Relaxed structures from a DFT study of the gas-phase abstraction HfF4 + H → HfF3 + HF

They can include metastable forms and fragments. Learned potentials proposed many of the starting structures.

The products' complex (4 F, 1 H and 1 Hf atoms, doublet), relaxed in ωB97X-D3(BJ):
6
pbc="F F F"
Hf -0.018 -0.715 0.035
F -1.644 -0.739 1.042
F -0.659 1.614 -0.197
F 0.562 -2.493 -0.304
F 1.491 0.534 -0.251
H 0.268 1.798 -0.326
